Relaxed structures: R-3m NaHoS2(10-14) on F-43m GaAs(100)

2 cells of NaHoS2(10-14) on 4 of GaAs(100), with [20-2-1] along [01-1]; the film is strained by +1.6% and +0.2% in the plane and −0.2% along its normal. The learned potential PET-MAD placed the film on the substrate, for up to three pairs of terminations. DFT then relaxed up to 6 Å on each side of the interface, with the rest of the substrate held and the rest of the film rigid, and the same atoms of each slab alone.

The interface (32 As, 32 Ga, 14 Ho, 14 Na and 28 S atoms), relaxed in r2SCAN+rVV10:
120
Lattice="0 7.9899 0 -7.9899 0 0 0 0 53.76" pbc="T T F"
Ga 0.001 -0.001 6.938
Ga -3.994 3.994 6.938
As -3.998 1.708 7.033
As -0.006 2.286 7.033
As -0.003 5.703 7.033
As -4.001 6.281 7.033
Ga -5.996 1.995 8.54
Ga -2.002 1.996 8.539
Ga -5.997 5.991 8.539
Ga -2.001 5.99 8.54
As -5.991 3.991 9.987
As -2 3.992 9.988
As -5.995 7.987 9.988
As -1.996 7.986 9.987
Ga -3.995 0 11.395
Ga 0 0 11.395
Ga -3.995 3.995 11.395
Ga 0 3.995 11.395
As -3.995 1.998 12.808
As 0 1.998 12.808
As -3.995 5.992 12.808
As 0 5.992 12.808
Ga -5.992 1.998 14.22
Ga -1.998 1.998 14.22
Ga -5.992 5.992 14.22
Ga -1.998 5.992 14.22
As -5.992 0 15.633
As -1.998 0 15.633
As -5.992 3.995 15.633
As -1.998 3.995 15.633
Ga -3.995 0 17.045
Ga 0 0 17.045
Ga -3.995 3.995 17.045
Ga 0 3.995 17.045
As -3.995 1.998 18.457
As 0 1.998 18.457
As -3.995 5.992 18.457
As 0 5.992 18.457
Ga -5.992 1.998 19.87
Ga -1.998 1.998 19.87
Ga -5.992 5.992 19.87
Ga -1.998 5.992 19.87
As -5.992 0 21.282
As -1.998 0 21.282
As -5.992 3.995 21.282
As -1.998 3.995 21.282
Ga -3.995 4.008 22.709
Ga 0 4.006 22.687
Ga -3.995 7.973 22.702
Ga 0 7.977 22.702
As -3.996 1.988 24.101
As -0.001 2.006 24.086
As -3.996 5.995 24.143
As -0.001 5.981 24.117
Ga -6.005 2.043 25.52
Ga -1.987 2.043 25.52
Ga -6.01 5.93 25.56
Ga -1.982 5.93 25.56
As -5.735 3.977 27.035
As -2.258 3.977 27.035
As -6.257 7.986 26.955
As -1.736 7.986 26.955
Ga -3.997 0.403 27.522
Ga -0.002 3.56 27.696
S -3.997 1.814 29.587
S -0.002 2.114 29.729
Ho -6.076 0.109 29.902
Ho -1.919 0.109 29.902
Na -5.821 4.119 29.955
Na -2.174 4.119 29.955
S -0.003 6.193 29.998
S -3.997 6.301 29.977
S -6.02 0.093 32.608
S -1.975 0.093 32.608
Na -3.998 2.165 32.682
Na -0.003 2.237 32.661
Ho -3.998 6.227 32.683
Ho -0.003 6.177 32.688
S -5.97 4.321 32.764
S -2.026 4.321 32.764
S -3.998 6.133 35.409
S -0.003 6.133 35.409
Na -5.995 0.263 35.482
Na -2 0.263 35.482
Ho -5.995 4.258 35.481
Ho -2 4.258 35.481
S -3.998 2.383 35.554
S -0.003 2.383 35.554
S -5.995 4.188 38.203
S -2 4.188 38.203
S -5.995 0.438 38.348
S -2 0.438 38.348
Ho -3.998 2.313 38.276
Ho -0.003 2.313 38.276
Na -3.998 6.308 38.276
Na -0.003 6.308 38.276
S -3.998 2.243 40.998
S -0.003 2.243 40.998
Ho -5.995 0.368 41.07
Ho -2 0.368 41.07
Na -5.995 4.363 41.07
Na -2 4.363 41.07
S -3.998 6.483 41.142
S -0.003 6.483 41.142
S -5.996 0.305 43.814
S -2.001 0.305 43.814
Na -3.999 2.393 43.908
Na -0.004 2.393 43.908
S -5.995 4.516 43.898
S -2 4.516 43.898
Ho -3.998 6.431 43.903
Ho -0.003 6.431 43.903
Ho -5.994 4.338 46.534
Ho -2 4.338 46.534
S -3.997 6.257 46.628
S -0.002 6.257 46.628
Na -5.992 0.479 46.703
Na -1.997 0.479 46.703
S -3.995 2.577 46.813
S 0 2.577 46.813

The strained slab of R-3m NaHoS2(10-14) alone (14 Ho, 14 Na and 28 S atoms), relaxed in r2SCAN+rVV10:
56
Lattice="0 7.9899 0 -7.9899 0 0 0 0 30.24" pbc="T T F"
S -3.999 1.981 6.616
S -0.004 1.981 6.616
Na -5.995 4.096 6.706
Na -2.003 4.096 6.706
S -3.999 6.32 6.798
S -0.004 6.32 6.798
Ho -5.997 0.233 6.903
Ho -2.002 0.233 6.903
S -5.997 0.062 9.51
S -2.002 0.063 9.51
Na -3.999 2.201 9.498
Na -0.004 2.201 9.498
Ho -3.999 6.149 9.512
Ho -0.004 6.149 9.512
S -5.997 4.301 9.599
S -2.002 4.301 9.599
Na -5.997 0.232 12.327
Na -2.002 0.232 12.327
Ho -5.997 4.227 12.327
Ho -2.002 4.227 12.327
S -4 6.102 12.255
S -0.005 6.102 12.255
S -4 2.352 12.399
S -0.005 2.352 12.399
S -5.997 4.157 15.049
S -2.002 4.157 15.049
Ho -4 2.282 15.121
Ho -0.005 2.282 15.121
Na -4 6.277 15.121
Na -0.005 6.277 15.121
S -5.997 0.407 15.193
S -2.002 0.407 15.193
S -4 2.212 17.843
S -0.005 2.212 17.843
Ho -5.997 0.337 17.915
Ho -2.002 0.337 17.915
Na -5.997 4.332 17.915
Na -2.002 4.332 17.915
S -4 6.452 17.987
S -0.005 6.452 17.987
S -5.998 0.274 20.66
S -2.003 0.274 20.66
S -5.997 4.486 20.744
S -2.002 4.486 20.744
Ho -4 6.4 20.748
Ho -0.005 6.4 20.748
Na -4 2.362 20.754
Na -0.006 2.362 20.754
Ho -5.996 4.307 23.38
Ho -2.001 4.307 23.38
Na -5.994 0.448 23.549
Na -1.999 0.448 23.549
S -3.999 6.226 23.473
S -0.004 6.226 23.473
S -3.997 2.546 23.659
S -0.002 2.546 23.659

The interface (32 As, 32 Ga, 14 Ho, 14 Na and 28 S atoms), relaxed in r2SCAN+rVV10:
120
Lattice="0 7.9899 0 -7.9899 0 0 0 0 56" pbc="T T F"
As -3.993 1.977 7.144
As -7.988 5.972 7.144
Ga -5.493 1.994 8.929
Ga -2.501 1.994 8.936
Ga -6.496 5.989 8.936
Ga -1.498 5.989 8.929
As -5.992 3.991 10.257
As -1.999 3.994 10.255
As -5.993 7.989 10.255
As -1.997 7.986 10.257
Ga 0 0.022 11.689
Ga -3.995 4.017 11.689
Ga -0.001 3.974 11.688
Ga -3.996 7.969 11.688
As -3.995 1.998 13.104
As 0 1.998 13.104
As -3.995 5.992 13.104
As 0 5.992 13.104
Ga -5.992 1.998 14.516
Ga -1.998 1.998 14.516
Ga -5.992 5.992 14.516
Ga -1.998 5.992 14.516
As -5.992 0 15.928
As -1.998 0 15.928
As -5.992 3.995 15.928
As -1.998 3.995 15.928
Ga -3.995 0 17.341
Ga 0 0 17.341
Ga -3.995 3.995 17.341
Ga 0 3.995 17.341
As -3.995 1.998 18.753
As 0 1.998 18.753
As -3.995 5.992 18.753
As 0 5.992 18.753
Ga -5.992 1.998 20.166
Ga -1.998 1.998 20.166
Ga -5.992 5.992 20.166
Ga -1.998 5.992 20.166
As -5.992 0 21.578
As -1.998 0 21.578
As -5.992 3.995 21.578
As -1.998 3.995 21.578
Ga -3.995 0 22.991
Ga 0 0 22.991
Ga -3.995 3.995 22.991
Ga 0 3.995 22.991
As -7.951 2.013 24.38
As -4.026 6.004 24.356
As 0.001 5.979 24.434
As -3.994 1.987 24.46
Ga -1.912 2.096 25.81
Ga -2.078 5.929 25.775
Ga -5.943 6.052 25.845
Ga -6.038 2.04 25.895
As -1.962 7.97 27.101
As -2.018 4.02 27.308
As -5.853 4.077 27.271
As -6.126 0.017 27.355
Ga -4.019 0.732 28.352
Ga -7.911 4.479 28.501
Ga -0.152 7.004 28.561
Ga -3.951 3.165 28.669
As -2.601 7.457 29.789
As -7.704 2.569 29.985
S -3.741 3.368 31.13
Ho -1.69 1.473 31.728
Na -5.693 5.515 31.794
Na -1.699 5.463 31.813
Ho -5.734 1.57 31.866
S -7.62 7.624 31.997
S -7.729 3.448 32.114
S -3.781 7.634 32.067
S -1.716 1.516 34.531
S -5.667 1.551 34.57
Na -3.679 3.646 34.725
Ho -7.688 7.639 34.67
Ho -3.678 7.648 34.724
Na -7.697 3.608 34.824
S -5.685 5.756 34.783
S -1.696 5.755 34.769
S -7.685 7.585 37.423
S -3.69 7.585 37.423
Na -5.687 1.715 37.495
Na -1.692 1.715 37.495
Ho -5.687 5.71 37.495
Ho -1.692 5.71 37.495
S -7.685 3.835 37.567
S -3.69 3.835 37.567
S -5.688 5.64 40.217
S -1.693 5.64 40.217
Ho -7.685 3.765 40.289
Ho -3.69 3.765 40.289
Na -7.685 7.76 40.289
Na -3.69 7.76 40.289
S -5.688 1.89 40.361
S -1.693 1.89 40.361
S -7.685 3.695 43.011
S -3.69 3.695 43.011
Ho -5.687 1.82 43.083
Ho -1.692 1.82 43.083
Na -5.687 5.815 43.083
Na -1.692 5.815 43.083
S -7.685 7.935 43.155
S -3.69 7.935 43.155
S -5.688 1.757 45.828
S -1.693 1.757 45.828
Na -7.686 3.845 45.922
Na -3.691 3.845 45.922
S -5.687 5.969 45.912
S -1.692 5.969 45.912
Ho -7.685 7.884 45.916
Ho -3.69 7.884 45.916
Ho -5.687 5.79 48.548
Ho -1.692 5.79 48.548
S -7.684 7.709 48.641
S -3.689 7.709 48.641
Na -5.684 1.931 48.717
Na -1.689 1.931 48.717
S -7.682 4.029 48.827
S -3.687 4.029 48.827
